Relaxed crystal structures

LiTi3N2 (P63/mmc), relaxed in r2SCAN:
{"group": "P6_3/mmc", "cell": {"a": 3.015, "c": 19.574}, "sites": [["Li", "2b", 0, 0, 0.25], ["Ti", "2a", 0, 0, 0], ["Ti", "4f", "1/3", "2/3", 0.1179], ["N", "4f", "1/3", "2/3", 0.5641]]}
